Relaxed crystal structures

Fe4CoPt3 (P4/mmm), relaxed in r2SCAN:
{"group": "P4/mmm", "cell": {"a": 3.873, "c": 7.126}, "sites": [["Co", "1a", 0, 0, 0], ["Pt", "1c", 0.5, 0.5, 0], ["Pt", "1b", 0, 0, 0.5], ["Pt", "1d", 0.5, 0.5, 0.5], ["Fe", "4i", 0, 0.5, 0.2403]]}

CoPt4Al3 (I4/mmm), relaxed in r2SCAN:
{"group": "I4/mmm", "cell": {"a": 5.603, "c": 7.155}, "sites": [["Co", "2a", 0, 0, 0], ["Al", "2b", 0, 0, 0.5], ["Al", "4c", 0, 0.5, 0], ["Pt", "8f", 0.25, 0.25, 0.25]]}

ScCoPt2 (I4/mmm), relaxed in r2SCAN:
{"group": "I4/mmm", "cell": {"a": 3.986, "c": 7.65}, "sites": [["Co", "2a", 0, 0, 0], ["Sc", "2b", 0, 0, 0.5], ["Pt", "4d", 0, 0.5, 0.25]]}

CoPt4Be3 (I4/mmm), relaxed in r2SCAN:
{"group": "I4/mmm", "cell": {"a": 5.59, "c": 6.17}, "sites": [["Co", "2a", 0, 0, 0], ["Be", "2b", 0, 0, 0.5], ["Be", "4c", 0, 0.5, 0], ["Pt", "8f", 0.25, 0.25, 0.25]]}

CoPt4Be3 (P4/mmm), relaxed in r2SCAN:
{"group": "P4/mmm", "cell": {"a": 2.768, "c": 12.422}, "sites": [["Co", "1a", 0, 0, 0], ["Be", "1b", 0, 0, 0.5], ["Be", "2g", 0, 0, 0.2614], ["Pt", "2h", 0.5, 0.5, 0.1501], ["Pt", "2h", 0.5, 0.5, 0.384]]}

LiPt2Ga (Fm-3m), relaxed in r2SCAN:
{"group": "Fm-3m", "cell": {"a": 6}, "sites": [["Ga", "4a", 0, 0, 0], ["Li", "4b", 0.5, 0.5, 0.5], ["Pt", "8c", 0.25, 0.25, 0.25]]}

PtBe (P4/mmm), relaxed in r2SCAN:
{"group": "P4/mmm", "cell": {"a": 2.782, "c": 2.938}, "sites": [["Be", "1a", 0, 0, 0], ["Pt", "1d", 0.5, 0.5, 0.5]]}

CoPt4Zn5 (P4/m), relaxed in r2SCAN:
{"group": "P4/m", "cell": {"a": 6.377, "c": 3.38}, "sites": [["Co", "1a", 0, 0, 0], ["Pt", "4j", 0.3991, 0.1969, 0], ["Zn", "1d", 0.5, 0.5, 0.5], ["Zn", "4k", 0.0977, 0.2882, 0.5]]}

Li3CoPt4 (I4/mmm), relaxed in r2SCAN:
{"group": "I4/mmm", "cell": {"a": 5.491, "c": 7.016}, "sites": [["Co", "2a", 0, 0, 0], ["Li", "2b", 0, 0, 0.5], ["Li", "4c", 0, 0.5, 0], ["Pt", "8f", 0.25, 0.25, 0.25]]}

Co2Pt8Be7Ga3 (P4/mmm), relaxed in r2SCAN:
{"group": "P4/mmm", "cell": {"a": 2.781, "c": 30.347}, "sites": [["Ga", "1a", 0, 0, 0], ["Co", "2h", 0.5, 0.5, 0.0495], ["Ga", "2g", 0, 0, 0.0993], ["Pt", "2h", 0.5, 0.5, 0.1625], ["Be", "2g", 0, 0, 0.2101], ["Pt", "2h", 0.5, 0.5, 0.2596], ["Be", "2g", 0, 0, 0.3071], ["Pt", "2h", 0.5, 0.5, 0.3557], ["Be", "2g", 0, 0, 0.4036], ["Pt", "2h", 0.5, 0.5, 0.4519], ["Be", "1b", 0, 0, 0.5]]}

Co2Pt8Be7Ga3 (Pmmm), no spin, relaxed in r2SCAN:
{"group": "Pmmm", "cell": {"a": 2.772, "b": 2.793, "c": 30.732}, "sites": [["Co", "2q", 0, 0, 0.4516], ["Pt", "2r", 0, 0.5, 0.0476], ["Pt", "2r", 0, 0.5, 0.1423], ["Pt", "2r", 0, 0.5, 0.2364], ["Pt", "2r", 0, 0.5, 0.3305], ["Be", "1b", 0.5, 0, 0], ["Be", "2s", 0.5, 0, 0.095], ["Be", "2s", 0.5, 0, 0.1904], ["Be", "2s", 0.5, 0, 0.2866], ["Ga", "1h", 0.5, 0.5, 0.5], ["Ga", "2t", 0.5, 0.5, 0.4021]]}

Co2Pt8Be7Ga3 (Pmmm), relaxed in r2SCAN:
{"group": "Pmmm", "cell": {"a": 2.775, "b": 2.797, "c": 30.66}, "sites": [["Co", "2q", 0, 0, 0.4515], ["Pt", "2r", 0, 0.5, 0.0473], ["Pt", "2r", 0, 0.5, 0.1418], ["Pt", "2r", 0, 0.5, 0.236], ["Pt", "2r", 0, 0.5, 0.3302], ["Be", "1b", 0.5, 0, 0], ["Be", "2s", 0.5, 0, 0.0949], ["Be", "2s", 0.5, 0, 0.1901], ["Be", "2s", 0.5, 0, 0.2865], ["Ga", "1h", 0.5, 0.5, 0.5], ["Ga", "2t", 0.5, 0.5, 0.402]]}
